Relaxed surfaces of Pt2Si (I4/mmm)

Miller indices refer to the conventional cell with roughly a = 3.9 Å, c = 6.0 Å. A slab's termination, or an adsorbate's site, needn't be the most stable one. Unless it was free, the lattice is the bulk crystal's, which may come from another functional.

A (001) slab with C added as an adsorbate (1 C, 12 Pt and 6 Si atoms), relaxed in RPBE with the first 11 atoms held:
19
Lattice="5.6445 0 0 0 5.6445 0 0 0 23.2886" pbc="T T F"
Si 0 0 6.215
Pt 1.442 1.443 7.412
Pt 4.202 1.443 7.412
Pt 1.442 4.201 7.412
Pt 4.202 4.201 7.412
Si 2.822 0 8.856
Si 0 2.822 8.855
Pt 1.411 1.411 10.394
Pt 4.233 1.411 10.394
Pt 1.411 4.233 10.394
Pt 4.233 4.233 10.394
Si 0 0 11.888
Si 2.822 2.822 11.881
Pt 1.422 1.402 13.491
Pt 4.222 1.402 13.491
Pt 1.422 4.242 13.491
Pt 4.222 4.242 13.491
C 2.822 0 14.107
Si 0 2.822 14.954

A (001) slab (12 Pt and 6 Si atoms), relaxed in RPBE with the first 11 atoms held:
18
Lattice="5.6445 0 0 0 5.6445 0 0 0 23.2886" pbc="T T F"
Si 0 0 6.215
Pt 1.442 1.443 7.412
Pt 4.202 1.443 7.412
Pt 1.442 4.201 7.412
Pt 4.202 4.201 7.412
Si 2.822 0 8.856
Si 0 2.822 8.855
Pt 1.411 1.411 10.394
Pt 4.233 1.411 10.394
Pt 1.411 4.233 10.394
Pt 4.233 4.233 10.394
Si 0 0 11.934
Si 2.822 2.822 11.941
Pt 1.441 1.377 13.378
Pt 4.203 1.377 13.378
Pt 1.441 4.268 13.378
Pt 4.203 4.268 13.378
Si 0 2.822 14.574
